Relaxed point defects in Ge4Se3S (R-3m)

Each is one defect in a periodic cell, named by the atoms that it adds and removes. Nearby atoms may have rearranged, and its site needn't be the most stable one. Unless it was free, the lattice is the bulk crystal's, which may come from another functional.

One S vacancy (Ge32S7Se24, charge +2), relaxed in r2SCAN+rVV10:
63
Lattice="-7.4375 -4.294 7.7245 0 8.588 7.7245 -7.4375 4.294 -7.7245" pbc="T T T"
Se -9.304 3.146 -2.284
Se -5.564 3.145 -2.278
Se -7.435 6.374 -2.321
Ge -11.253 2.015 -0.957
Ge -7.437 2.047 -0.954
Ge -3.618 2.017 -0.96
Ge -9.313 5.315 -0.977
Ge -5.557 5.316 -0.973
Ge -7.434 8.597 -0.99
Ge -13.055 1.139 1.03
Ge -1.837 1.147 1.024
Ge -11.131 4.408 1.008
Ge -3.748 4.412 1.007
Ge -9.303 7.595 1.003
Ge -5.577 7.596 1.005
Ge -9.281 1.138 1.058
Ge -5.597 1.141 1.053
Ge -7.439 4.375 1.061
Ge -7.437 11.152 1.211
S -11.14 6.502 2.149
S -7.438 0.048 2.208
S -3.736 6.504 2.15
Se -13.027 3.256 2.29
Se -1.853 3.259 2.291
Se -9.277 9.74 2.318
Se -5.599 9.74 2.322
Se -11.17 0.052 2.368
Se -3.707 0.055 2.364
Se -9.296 3.279 2.392
Se -5.579 3.28 2.39
Se -7.439 6.516 2.376
Se -9.306 -1.14 5.339
Se -5.562 -1.139 5.337
Se -13.029 5.283 5.299
Se -1.842 5.287 5.303
Se -7.435 2.094 5.356
Se -9.293 5.329 5.375
Se -5.578 5.328 5.373
Se -11.195 8.53 5.381
Se -3.675 8.53 5.384
S -11.183 2.078 5.519
S -3.688 2.079 5.516
S -7.436 8.561 5.57
Ge -7.43 -2.272 6.653
Ge -9.314 0.999 6.697
Ge -5.554 0.997 6.698
Ge -11.162 4.182 6.691
Ge -7.435 4.215 6.709
Ge -3.704 4.182 6.69
Ge -13.084 7.368 6.686
Ge -1.784 7.371 6.69
Ge -9.286 7.453 6.746
Ge -5.585 7.452 6.745
Ge -7.439 0.061 8.654
Ge -9.319 3.287 8.671
Ge -5.559 3.287 8.67
Ge -11.185 6.527 8.717
Ge -3.691 6.528 8.715
Ge -7.44 6.557 8.703
Se -7.437 2.184 10.011
Se -9.305 5.411 10.033
Se -5.569 5.412 10.032
S -7.433 4.218 13.186

One S vacancy (Ge32S7Se24, charge -2, atomic moments summing to 1.2 μB), relaxed in r2SCAN+rVV10:
63
Lattice="-7.4375 -4.294 7.7245 0 8.588 7.7245 -7.4375 4.294 -7.7245" pbc="T T T"
Ge -7.438 4.036 -5.329
Se -9.356 3.129 -2.358
Se -5.522 3.125 -2.361
Se -7.438 6.385 -2.362
Ge -7.437 2.06 -1.062
Ge -9.316 5.247 -1.03
Ge -5.555 5.243 -1.035
Ge -7.433 8.499 -0.973
Ge -11.32 1.983 -0.892
Ge -3.55 1.985 -0.887
Ge -9.276 1.107 0.877
Ge -5.603 1.112 0.875
Ge -11.171 4.379 0.926
Ge -7.439 4.377 0.92
Ge -3.705 4.379 0.924
Ge -9.32 7.648 0.981
Ge -5.556 7.644 0.977
Ge -13.154 1.007 1.094
Ge -1.726 1.005 1.098
S -7.437 0.03 2.068
S -11.161 6.444 2.107
S -3.713 6.442 2.107
Se -11.097 0.03 2.285
Se -3.784 0.03 2.289
Se -12.994 3.266 2.276
Se -9.276 3.251 2.257
Se -5.6 3.256 2.257
Se -1.881 3.267 2.277
Se -7.436 6.486 2.29
Se -9.329 9.656 2.334
Se -5.547 9.652 2.327
Se -7.435 2.078 5.341
Se -9.293 -1.137 5.368
Se -5.579 -1.138 5.367
Se -13.011 5.294 5.365
Se -9.295 5.306 5.354
Se -5.574 5.309 5.351
Se -1.86 5.297 5.368
Se -11.252 8.504 5.39
Se -3.619 8.501 5.402
S -11.158 2.084 5.509
S -3.712 2.086 5.51
S -7.437 8.529 5.508
Ge -9.327 0.995 6.702
Ge -5.539 0.996 6.702
Ge -11.194 4.182 6.713
Ge -7.432 4.222 6.688
Ge -3.671 4.184 6.715
Ge -9.282 7.458 6.709
Ge -5.587 7.456 6.712
Ge -7.435 -2.311 6.763
Ge -13.045 7.449 6.811
Ge -1.821 7.45 6.818
Ge -7.44 6.487 8.63
Ge -7.438 0.029 8.667
Ge -9.313 3.236 8.661
Ge -5.566 3.236 8.663
Ge -11.231 6.425 8.729
Ge -3.648 6.426 8.731
Se -7.437 2.159 10.027
Se -9.264 5.381 10.011
Se -5.613 5.383 10.012
S -7.437 4.238 13.257

One S vacancy (Ge32S7Se24, charge +1, atomic moments summing to 0.6 μB), relaxed in r2SCAN+rVV10:
63
Lattice="-7.4375 -4.294 7.7245 0 8.588 7.7245 -7.4375 4.294 -7.7245" pbc="T T T"
Se -9.302 3.162 -2.294
Se -5.567 3.162 -2.284
Se -7.435 6.379 -2.308
Ge -11.253 2.041 -0.95
Ge -7.436 2.085 -0.96
Ge -9.311 5.328 -0.971
Ge -5.557 5.33 -0.966
Ge -7.433 8.622 -0.961
Ge -3.617 2.044 -0.949
Ge -13.056 1.127 1.014
Ge -9.282 1.124 1.041
Ge -5.599 1.127 1.036
Ge -1.833 1.134 1.012
Ge -11.132 4.39 0.994
Ge -7.441 4.359 1.043
Ge -3.749 4.392 0.995
Ge -9.3 7.578 0.983
Ge -5.579 7.58 0.986
Ge -7.438 11.099 1.15
S -11.137 6.496 2.135
S -3.739 6.497 2.137
S -7.438 0.037 2.2
Se -13.027 3.247 2.292
Se -1.852 3.251 2.293
Se -9.269 9.729 2.307
Se -5.606 9.731 2.312
Se -11.169 0.044 2.364
Se -3.71 0.047 2.36
Se -9.294 3.274 2.385
Se -5.584 3.275 2.382
Se -7.438 6.508 2.36
Se -9.298 -1.133 5.349
Se -5.571 -1.132 5.348
Se -13.031 5.285 5.309
Se -1.839 5.289 5.314
Se -7.436 2.096 5.367
Se -9.292 5.334 5.376
Se -5.577 5.334 5.373
Se -11.18 8.547 5.392
Se -3.689 8.548 5.396
S -11.175 2.079 5.528
S -3.696 2.08 5.527
S -7.435 8.579 5.578
Ge -7.431 -2.258 6.67
Ge -9.313 1.009 6.71
Ge -5.555 1.009 6.71
Ge -11.157 4.19 6.696
Ge -7.434 4.228 6.716
Ge -3.708 4.19 6.696
Ge -13.075 7.378 6.699
Ge -1.792 7.38 6.705
Ge -9.282 7.471 6.75
Ge -5.586 7.47 6.75
Ge -7.438 0.051 8.659
Ge -9.322 3.276 8.67
Ge -5.556 3.276 8.671
Ge -11.187 6.515 8.715
Ge -7.44 6.536 8.704
Ge -3.69 6.516 8.714
Se -7.437 2.183 10.014
Se -9.307 5.399 10.039
Se -5.568 5.4 10.04
S -7.435 4.221 13.212

One S vacancy (Ge32S7Se24, charge -1, atomic moments summing to 0.5 μB), loosely relaxed in r2SCAN+rVV10:
63
Lattice="-7.4375 -4.294 7.7245 0 8.588 7.7245 -7.4375 4.294 -7.7245" pbc="T T T"
Ge -7.443 3.709 -5.882
Se -9.313 3.16 -2.393
Se -5.562 3.158 -2.389
Se -7.436 6.394 -2.337
Ge -7.437 2.069 -1.076
Ge -9.309 5.238 -1.011
Ge -5.558 5.238 -1.009
Ge -11.297 1.971 -0.899
Ge -3.573 1.975 -0.893
Ge -7.435 8.49 -0.93
Ge -9.258 1.138 0.895
Ge -5.623 1.142 0.891
Ge -11.16 4.387 0.958
Ge -7.44 4.397 0.96
Ge -3.718 4.388 0.959
Ge -9.317 7.656 1.006
Ge -5.563 7.655 1.004
Ge -13.058 1.041 1.06
Ge -1.821 1.046 1.067
S -7.438 0.051 2.081
S -11.178 6.44 2.139
S -3.697 6.441 2.139
Se -11.088 0.045 2.291
Se -3.791 0.048 2.292
Se -13.019 3.236 2.292
Se -1.856 3.24 2.296
Se -9.281 3.264 2.291
Se -5.595 3.266 2.288
Se -7.44 6.508 2.322
Se -9.359 9.657 2.362
Se -5.515 9.654 2.359
Se -9.315 -1.14 5.359
Se -5.556 -1.139 5.361
Se -7.437 2.067 5.362
Se -13.052 5.305 5.397
Se -9.301 5.31 5.365
Se -5.571 5.311 5.362
Se -1.819 5.311 5.403
Se -11.246 8.508 5.388
Se -3.626 8.508 5.397
S -11.188 2.086 5.526
S -3.681 2.088 5.526
S -7.435 8.549 5.498
Ge -7.435 -2.302 6.739
Ge -9.322 0.969 6.708
Ge -5.545 0.972 6.707
Ge -11.183 4.175 6.72
Ge -7.433 4.211 6.706
Ge -3.684 4.175 6.72
Ge -9.294 7.472 6.7
Ge -5.569 7.468 6.705
Ge -13.1 7.447 6.811
Ge -1.766 7.45 6.822
Ge -7.442 6.509 8.642
Ge -7.438 0.016 8.664
Ge -9.315 3.243 8.678
Ge -5.561 3.246 8.677
Ge -11.218 6.435 8.725
Ge -3.658 6.441 8.728
Se -7.435 2.155 10.028
Se -9.269 5.388 10.019
Se -5.609 5.393 10.017
S -7.436 4.231 13.218

One S vacancy (Ge32S7Se24, charge -3, atomic moments summing to 0.6 μB), loosely relaxed in r2SCAN+rVV10:
63
Lattice="-7.4375 -4.294 7.7245 0 8.588 7.7245 -7.4375 4.294 -7.7245" pbc="T T T"
Ge -7.439 3.578 -5.891
Se -9.323 3.172 -2.387
Se -5.547 3.166 -2.384
Se -7.436 6.357 -2.359
Ge -7.433 2.072 -1.071
Ge -5.553 5.247 -1.015
Ge -9.318 5.252 -1.015
Ge -3.584 1.946 -0.925
Ge -11.28 1.952 -0.936
Ge -7.434 8.457 -0.945
Ge -9.273 1.1 0.866
Ge -5.607 1.102 0.865
Ge -11.169 4.363 0.936
Ge -7.442 4.381 0.937
Ge -3.712 4.363 0.936
Ge -9.327 7.631 0.99
Ge -5.552 7.628 0.987
Ge -13.145 1.021 1.058
Ge -1.734 1.026 1.066
S -7.439 0.035 2.056
S -11.181 6.43 2.135
S -3.695 6.431 2.135
Se -11.083 0.044 2.281
Se -3.796 0.048 2.288
Se -13.022 3.231 2.303
Se -9.279 3.247 2.269
Se -5.601 3.248 2.266
Se -1.853 3.234 2.309
Se -7.439 6.491 2.317
Se -9.345 9.664 2.308
Se -5.537 9.665 2.299
Se -9.304 -1.134 5.364
Se -5.569 -1.134 5.363
Se -7.436 2.082 5.357
Se -9.305 5.31 5.364
Se -5.567 5.312 5.364
Se -11.166 8.51 5.357
Se -3.705 8.508 5.369
S -11.162 2.101 5.544
S -3.71 2.106 5.547
Se -13.064 5.326 5.452
Se -1.805 5.334 5.464
S -7.437 8.549 5.495
Ge -9.331 0.991 6.714
Ge -5.537 0.992 6.716
Ge -11.192 4.221 6.746
Ge -7.434 4.236 6.705
Ge -9.318 7.512 6.692
Ge -5.549 7.512 6.695
Ge -7.434 -2.27 6.786
Ge -3.676 4.225 6.75
Ge -13.229 7.484 6.952
Ge -1.616 7.479 6.983
Ge -7.441 6.488 8.615
Ge -7.44 0.025 8.684
Ge -9.322 3.244 8.669
Ge -5.557 3.246 8.671
Ge -11.199 6.454 8.69
Ge -3.679 6.462 8.694
Se -7.439 2.16 10.037
Se -9.281 5.385 10.015
Se -5.6 5.386 10.017
S -7.438 4.273 13.257

One Se vacancy (Ge32S8Se23, charge +2), loosely relaxed in r2SCAN+rVV10:
63
Lattice="-7.4375 -4.294 7.7245 0 8.588 7.7245 -7.4375 4.294 -7.7245" pbc="T T T"
S -7.429 4.358 -5.572
Se -9.33 3.179 -2.339
Se -5.571 3.196 -2.328
Se -7.427 6.36 -2.294
Ge -11.209 2.004 -1.07
Ge -7.444 2.048 -0.979
Ge -3.712 2.06 -1.005
Ge -7.432 8.51 -0.996
Ge -9.419 5.259 -0.933
Ge -5.54 5.309 -0.948
Ge -5.597 1.149 0.979
Ge -1.805 1.133 0.96
Ge -9.318 1.154 0.986
Ge -9.286 7.567 1.004
Ge -5.551 7.564 1.045
Ge -7.418 10.851 0.995
Ge -11.261 4.405 1.071
Ge -7.453 4.364 1.104
Ge -3.683 4.396 1.063
Ge -13.091 1.442 1.2
S -7.45 0.052 2.145
S -11.154 6.493 2.14
S -3.711 6.496 2.224
Se -3.701 0.043 2.304
Se -11.192 0.102 2.339
Se -9.288 9.72 2.297
Se -1.784 3.249 2.353
Se -9.338 3.264 2.383
Se -5.561 3.257 2.384
Se -7.436 6.512 2.408
Se -5.574 9.718 2.364
Se -5.573 -1.144 5.261
Se -7.45 2.082 5.339
Se -1.823 5.297 5.34
Se -11.164 8.496 5.296
Se -9.27 -1.118 5.387
Se -13.009 5.299 5.415
Se -9.31 5.295 5.378
Se -5.576 5.318 5.365
Se -3.708 8.537 5.352
S -3.694 2.087 5.482
S -7.445 8.553 5.537
S -11.133 2.073 5.616
Ge -5.532 1.001 6.624
Ge -7.386 -2.327 6.654
Ge -7.427 4.199 6.698
Ge -3.703 4.178 6.69
Ge -1.827 7.438 6.679
Ge -9.277 7.456 6.704
Ge -5.594 7.461 6.711
Ge -9.204 0.95 6.81
Ge -11.148 4.182 6.767
Ge -13.028 7.555 6.753
Ge -5.557 3.265 8.649
Ge -9.322 3.279 8.737
Ge -3.717 6.522 8.667
Ge -11.181 6.56 8.747
Ge -7.448 6.56 8.674
Ge -7.329 0.038 8.773
Se -7.397 2.17 10.029
Se -9.309 5.431 10.037
Se -5.574 5.405 9.997
S -7.417 4.204 13.178

One Se vacancy (Ge32S8Se23, charge -2), loosely relaxed in r2SCAN+rVV10:
63
Lattice="-7.4375 -4.294 7.7245 0 8.588 7.7245 -7.4375 4.294 -7.7245" pbc="T T T"
S -7.439 4.383 -5.576
Se -5.544 3.263 -2.366
Se -7.393 6.485 -2.386
Se -9.347 3.237 -2.328
Ge -5.537 5.496 -1.058
Ge -11.161 2.041 -1.05
Ge -7.424 2.127 -1.017
Ge -3.712 2.126 -1.013
Ge -7.43 8.522 -1.037
Ge -9.684 5.124 -0.65
Ge -5.599 1.141 0.918
Ge -7.42 4.397 0.884
Ge -3.76 4.437 0.874
Ge -9.294 7.556 0.898
Ge -5.561 7.608 0.929
Ge -9.297 1.138 0.961
Ge -1.828 1.127 0.977
Ge -7.43 10.856 0.973
Ge -13.085 1.555 1.193
Ge -11.346 4.148 1.188
S -7.425 0.036 2.105
S -11.142 6.437 2.101
S -3.749 6.512 2.11
Se -3.75 0.03 2.283
Se -11.169 0.131 2.328
Se -9.199 3.236 2.331
Se -5.585 3.265 2.28
Se -7.418 6.517 2.275
Se -9.306 9.719 2.299
Se -5.576 9.734 2.331
Se -1.974 3.22 2.36
Se -5.568 -1.144 5.299
Se -1.87 5.332 5.347
Se -11.162 8.501 5.339
Se -9.218 -1.07 5.445
Se -9.27 5.321 5.361
Se -5.582 5.293 5.372
Se -13.011 5.409 5.42
Se -3.704 8.561 5.358
Se -7.427 2.042 5.476
S -11.19 2.237 5.543
S -7.432 8.565 5.534
S -3.709 2.071 5.608
Ge -7.396 -2.328 6.684
Ge -11.164 4.218 6.728
Ge -7.435 4.217 6.741
Ge -3.707 4.194 6.736
Ge -9.252 7.471 6.708
Ge -5.597 7.473 6.718
Ge -1.847 7.458 6.71
Ge -5.519 0.951 6.776
Ge -13.021 7.576 6.824
Ge -8.852 0.78 7.145
Ge -9.348 3.239 8.635
Ge -5.547 3.172 8.67
Ge -7.443 6.505 8.659
Ge -3.727 6.478 8.672
Ge -11.167 6.555 8.73
Ge -7.257 -0.257 8.992
Se -7.41 2.098 10.012
Se -9.291 5.421 10.03
Se -5.579 5.377 10.007
S -7.414 4.193 13.228

One Se vacancy (Ge32S8Se23, charge +1, atomic moments summing to 0.6 μB), relaxed in r2SCAN+rVV10:
63
Lattice="-7.4375 -4.294 7.7245 0 8.588 7.7245 -7.4375 4.294 -7.7245" pbc="T T T"
S -7.418 4.349 -5.59
Se -9.32 3.196 -2.337
Se -5.565 3.211 -2.32
Se -7.438 6.367 -2.291
Ge -11.198 2.013 -1.056
Ge -7.441 2.067 -0.972
Ge -3.71 2.075 -0.995
Ge -5.535 5.342 -0.95
Ge -7.43 8.529 -0.993
Ge -9.413 5.281 -0.937
Ge -9.325 1.138 0.982
Ge -5.599 1.132 0.98
Ge -1.803 1.123 0.96
Ge -3.69 4.381 1.044
Ge -9.287 7.564 0.997
Ge -5.552 7.555 1.034
Ge -7.416 10.825 0.974
Ge -13.101 1.408 1.137
Ge -11.238 4.402 1.053
Ge -7.454 4.353 1.087
S -7.45 0.038 2.142
S -11.153 6.489 2.139
S -3.714 6.49 2.215
Se -3.703 0.036 2.307
Se -11.202 0.099 2.324
Se -1.791 3.241 2.345
Se -9.285 9.723 2.296
Se -5.567 3.249 2.38
Se -9.335 3.253 2.38
Se -7.435 6.507 2.401
Se -5.576 9.716 2.359
Se -5.574 -1.14 5.281
Se -1.832 5.302 5.347
Se -11.164 8.499 5.307
Se -9.275 -1.105 5.397
Se -7.436 2.081 5.354
Se -13.017 5.3 5.419
Se -9.306 5.297 5.382
Se -5.576 5.321 5.373
Se -3.71 8.544 5.354
S -3.699 2.094 5.495
S -7.444 8.558 5.545
S -11.148 2.093 5.622
Ge -5.539 1.014 6.642
Ge -7.394 -2.324 6.66
Ge -7.429 4.212 6.707
Ge -3.706 4.191 6.702
Ge -1.831 7.447 6.683
Ge -9.272 7.463 6.711
Ge -5.593 7.47 6.72
Ge -9.183 0.961 6.827
Ge -11.153 4.199 6.774
Ge -13.028 7.575 6.776
Ge -9.328 3.268 8.725
Ge -5.559 3.257 8.654
Ge -11.186 6.541 8.734
Ge -7.448 6.541 8.673
Ge -3.717 6.51 8.67
Ge -7.316 0.006 8.751
Se -7.396 2.149 10.021
Se -9.31 5.427 10.035
Se -5.573 5.403 10.006
S -7.414 4.202 13.186

One Se vacancy (Ge32S8Se23, charge -1, atomic moments summing to 0.6 μB), loosely relaxed in r2SCAN+rVV10:
63
Lattice="-7.4375 -4.294 7.7245 0 8.588 7.7245 -7.4375 4.294 -7.7245" pbc="T T T"
S -7.439 4.4 -5.564
Se -9.325 3.197 -2.365
Se -5.53 3.241 -2.354
Se -7.49 6.426 -2.336
Ge -11.162 2.052 -1.033
Ge -7.424 2.087 -1.02
Ge -3.701 2.097 -1.007
Ge -5.543 5.439 -1.035
Ge -7.454 8.513 -1.018
Ge -9.514 5.187 -0.82
Ge -5.604 1.149 0.925
Ge -3.752 4.455 0.883
Ge -9.305 1.139 0.974
Ge -1.837 1.144 0.981
Ge -7.436 4.387 0.953
Ge -9.312 7.572 0.954
Ge -5.578 7.616 0.958
Ge -7.427 10.893 0.986
Ge -11.299 4.24 1.148
Ge -13.151 1.668 1.267
S -7.425 0.037 2.114
S -11.148 6.453 2.121
S -3.747 6.52 2.125
Se -3.742 0.035 2.283
Se -11.155 0.129 2.344
Se -9.23 3.245 2.349
Se -5.589 3.273 2.287
Se -7.424 6.518 2.321
Se -9.307 9.714 2.291
Se -5.586 9.744 2.341
Se -1.97 3.241 2.352
Se -5.57 -1.151 5.297
Se -1.862 5.334 5.346
Se -11.154 8.506 5.339
Se -3.707 8.556 5.348
Se -9.289 5.298 5.366
Se -5.585 5.296 5.362
Se -13.034 5.369 5.408
Se -9.177 -1.107 5.467
Se -7.402 2.038 5.466
S -3.683 2.09 5.537
S -11.244 2.194 5.532
S -7.438 8.551 5.53
Ge -7.354 -2.366 6.689
Ge -5.498 0.952 6.746
Ge -11.172 4.166 6.725
Ge -7.438 4.21 6.733
Ge -3.708 4.169 6.71
Ge -9.268 7.457 6.712
Ge -5.594 7.46 6.706
Ge -1.841 7.453 6.699
Ge -13.016 7.511 6.777
Ge -8.857 0.776 7.11
Ge -5.555 3.187 8.667
Ge -9.351 3.264 8.651
Ge -7.446 6.519 8.664
Ge -3.73 6.498 8.66
Ge -11.178 6.594 8.747
Ge -7.265 -0.21 8.97
Se -7.411 2.108 10.023
Se -9.289 5.416 10.03
Se -5.572 5.377 9.995
S -7.403 4.184 13.211

One Se vacancy (Ge32S8Se23, charge -3, atomic moments summing to 0.6 μB), loosely relaxed in r2SCAN+rVV10:
63
Lattice="-7.4375 -4.294 7.7245 0 8.588 7.7245 -7.4375 4.294 -7.7245" pbc="T T T"
S -7.453 4.343 -5.58
Se -5.557 3.231 -2.37
Se -7.413 6.461 -2.399
Se -9.357 3.216 -2.293
Ge -5.547 5.483 -1.079
Ge -7.433 8.504 -1.059
Ge -11.203 2.028 -0.981
Ge -7.437 2.141 -1.002
Ge -3.701 2.148 -0.999
Ge -9.72 5.103 -0.624
Ge -3.731 4.431 0.835
Ge -5.596 1.149 0.914
Ge -7.428 4.381 0.867
Ge -9.308 7.555 0.883
Ge -5.559 7.598 0.895
Ge -7.443 10.847 0.946
Ge -9.284 1.14 0.966
Ge -1.83 1.143 0.975
Ge -13.06 1.47 1.183
Ge -11.43 4.153 1.219
S -7.42 0.038 2.109
S -11.145 6.485 2.109
S -3.74 6.511 2.075
Se -7.42 6.513 2.249
Se -3.746 0.039 2.287
Se -11.146 0.081 2.329
Se -9.22 3.236 2.331
Se -5.581 3.273 2.268
Se -9.304 9.72 2.289
Se -5.574 9.719 2.299
Se -1.942 3.226 2.35
Se -5.566 -1.14 5.344
Se -1.885 5.341 5.347
Se -9.259 5.333 5.352
Se -5.585 5.312 5.363
Se -13.026 5.376 5.377
Se -11.158 8.514 5.352
Se -3.706 8.575 5.366
Se -9.212 -1.081 5.477
Se -7.43 2.047 5.48
S -11.206 2.216 5.51
S -7.437 8.574 5.544
S -3.711 2.082 5.616
Ge -11.184 4.2 6.685
Ge -7.438 4.226 6.734
Ge -3.711 4.208 6.738
Ge -9.271 7.474 6.715
Ge -5.598 7.496 6.719
Ge -1.832 7.469 6.716
Ge -7.365 -2.324 6.752
Ge -5.527 0.973 6.802
Ge -13.03 7.56 6.8
Ge -8.769 0.735 7.204
Ge -9.338 3.243 8.6
Ge -5.557 3.203 8.679
Ge -11.153 6.544 8.694
Ge -7.442 6.512 8.654
Ge -3.724 6.496 8.664
Ge -7.114 -0.241 9.07
Se -7.443 2.188 10.02
Se -9.298 5.424 10.016
Se -5.574 5.406 10.008
S -7.426 4.209 13.242

One Ge vacancy (Ge31S8Se24, charge -2), relaxed in r2SCAN+rVV10:
63
Lattice="-7.4375 -4.294 7.7245 0 8.588 7.7245 -7.4375 4.294 -7.7245" pbc="T T T"
S -7.443 4.343 -5.583
Se -7.464 6.385 -2.362
Se -9.306 3.184 -2.336
Se -5.57 3.225 -2.291
Ge -11.149 2.09 -0.991
Ge -7.441 2.076 -0.961
Ge -3.717 2.086 -0.978
Ge -9.284 5.35 -0.976
Ge -7.448 8.548 -0.962
Ge -5.548 5.36 -0.924
Ge -13.038 1.11 0.97
Ge -9.301 1.125 0.97
Ge -1.817 1.123 0.962
Ge -5.601 1.16 0.972
Ge -11.159 4.37 0.96
Ge -7.435 4.471 1.021
Ge -3.694 4.478 1.007
Ge -9.243 7.504 1.006
Ge -7.357 10.765 0.989
S -7.445 0.047 2.141
S -11.18 6.475 2.132
S -3.625 6.424 2.21
Se -11.155 0.047 2.319
Se -3.715 0.058 2.317
Se -13.017 3.255 2.332
Se -9.287 3.261 2.312
Se -5.577 3.297 2.338
Se -1.851 3.253 2.312
Se -7.497 6.49 2.349
Se -9.298 9.706 2.323
Se -5.597 9.709 2.266
Se -9.299 -1.118 5.385
Se -5.571 -1.107 5.389
Se -7.431 2.095 5.379
Se -13.024 5.348 5.363
Se -9.347 5.312 5.408
Se -5.591 5.345 5.37
Se -1.82 5.33 5.391
Se -11.162 8.545 5.38
Se -3.73 8.549 5.371
S -11.115 2.089 5.538
S -3.719 2.107 5.567
S -7.453 8.559 5.562
Ge -7.443 -2.222 6.747
Ge -9.341 1.048 6.742
Ge -5.556 1.054 6.747
Ge -7.439 4.24 6.736
Ge -13.036 7.446 6.739
Ge -5.605 7.476 6.739
Ge -11.148 4.219 6.794
Ge -3.715 4.228 6.751
Ge -9.298 7.47 6.764
Ge -1.83 7.474 6.757
Ge -7.425 0.061 8.704
Ge -9.407 3.186 8.741
Ge -5.559 3.254 8.667
Ge -11.249 6.441 8.729
Ge -7.477 6.505 8.689
Ge -3.701 6.495 8.693
Se -7.408 2.196 10.043
Se -5.574 5.41 10.036
Se -9.324 5.396 10.059
S -7.433 4.265 13.286

One interstitial S atom (Ge32S9Se24, charge -2), loosely relaxed in r2SCAN+rVV10:
65
Lattice="-7.4375 -4.294 7.7245 0 8.588 7.7245 -7.4375 4.294 -7.7245" pbc="T T T"
S -7.426 4.321 -5.596
Se -5.567 3.169 -2.357
Se -9.293 3.172 -2.347
Se -7.438 6.367 -2.307
Ge -7.426 2.048 -0.984
Ge -11.135 2.106 -0.953
Ge -3.723 2.102 -0.972
Ge -7.436 8.508 -0.985
Ge -9.338 5.3 -0.943
Ge -5.531 5.294 -0.941
Ge -11.277 4.481 0.914
Ge -3.594 4.464 0.903
Ge -7.44 10.803 0.935
Ge -13.003 1.098 0.959
Ge -1.85 1.102 0.96
Ge -9.311 7.543 0.977
Ge -5.586 7.522 0.974
Ge -9.073 1.049 1.218
Ge -5.679 1.279 1.248
Ge -7.535 4.17 1.274
S -11.274 6.59 2.073
S -3.621 6.557 2.072
S -7.452 -0.519 2.174
Se -13.111 3.294 2.24
Se -1.745 3.298 2.238
Se -9.32 9.711 2.296
Se -5.569 9.691 2.295
Se -11.188 0.027 2.389
Se -3.665 0.044 2.392
Se -7.446 6.52 2.388
S -7.454 2.143 2.47
Se -9.813 3.627 2.48
Se -5.051 3.569 2.468
Se -9.316 -1.134 5.366
Se -5.543 -1.131 5.377
Se -7.439 2.101 5.443
Se -13.044 5.321 5.361
Se -9.303 5.341 5.378
Se -5.578 5.341 5.372
Se -1.832 5.324 5.362
Se -11.167 8.538 5.374
Se -3.706 8.534 5.369
S -11.202 2.085 5.537
S -3.673 2.089 5.543
S -7.442 8.512 5.506
Ge -7.428 -2.213 6.724
Ge -9.314 1.026 6.708
Ge -5.553 1.03 6.714
Ge -11.167 4.202 6.711
Ge -7.44 4.243 6.724
Ge -3.708 4.21 6.711
Ge -13.027 7.486 6.719
Ge -9.251 7.461 6.734
Ge -5.632 7.461 6.737
Ge -1.845 7.488 6.72
Ge -7.43 0.048 8.578
Ge -9.329 3.264 8.569
Ge -5.562 3.285 8.572
Ge -7.451 6.305 8.559
Ge -11.164 6.527 8.683
Ge -3.727 6.548 8.682
Se -7.44 2.208 9.922
Se -9.317 5.317 9.951
Se -5.576 5.343 9.955
S -7.433 4.257 13.255

One interstitial Se atom (Ge32S8Se25, charge -2), loosely relaxed in r2SCAN+rVV10:
65
Lattice="-7.4375 -4.294 7.7245 0 8.588 7.7245 -7.4375 4.294 -7.7245" pbc="T T T"
S -7.372 4.363 -5.566
Se -9.263 3.195 -2.389
Se -7.394 6.414 -2.393
Se -5.563 3.21 -2.284
Ge -11.127 2.101 -1.073
Ge -9.278 5.361 -1.053
Ge -7.39 8.603 -1.092
Ge -3.688 2.141 -0.953
Ge -5.492 5.398 -0.993
Ge -7.454 2.061 -0.944
Ge -5.58 1.121 0.948
Ge -1.765 1.093 0.947
Ge -11.141 4.391 0.863
Ge -7.416 4.365 0.864
Ge -3.688 4.432 0.945
Ge -9.31 7.59 0.865
Ge -12.936 1.062 0.96
Ge -9.292 1.119 0.996
Ge -5.567 7.693 1.106
Ge -7.202 10.736 1.077
S -11.152 6.499 2.048
S -7.407 0.058 2.136
S -3.662 6.536 2.149
Se -13.03 3.304 2.181
Se -9.241 3.342 2.241
Se -7.471 6.446 2.237
Se -9.338 9.724 2.218
Se -3.682 0.064 2.284
Se -5.562 3.307 2.268
Se -1.81 3.289 2.254
Se -11.1 0.519 2.605
Se -6.12 9.392 2.888
Se -13.035 5.29 5.201
Se -5.542 -1.084 5.311
Se -7.432 2.147 5.308
Se -5.583 5.402 5.303
Se -1.824 5.38 5.294
Se -11.101 8.595 5.276
Se -9.273 -1.061 5.387
Se -9.322 5.382 5.368
Se -3.72 8.6 5.401
S -11.139 2.049 5.487
S -3.689 2.156 5.483
S -7.5 8.573 5.672
Ge -13.153 7.605 6.507
Ge -7.456 4.311 6.647
Ge -7.423 -2.218 6.664
Ge -9.335 1.121 6.694
Ge -5.534 1.076 6.655
Ge -3.699 4.308 6.652
Ge -5.649 7.53 6.733
Ge -1.768 7.565 6.659
Ge -11.202 4.291 6.785
Ge -9.48 7.44 6.919
Se -11.597 6.439 8.251
Ge -7.42 0.065 8.558
Ge -9.306 3.322 8.611
Ge -5.537 3.284 8.58
Ge -3.695 6.499 8.612
Ge -7.457 6.528 8.65
Se -7.407 2.173 9.91
Se -5.498 5.424 9.951
Se -8.91 5.246 10.158
Ge -11.206 6.461 10.7
S -7.639 4.455 13.019
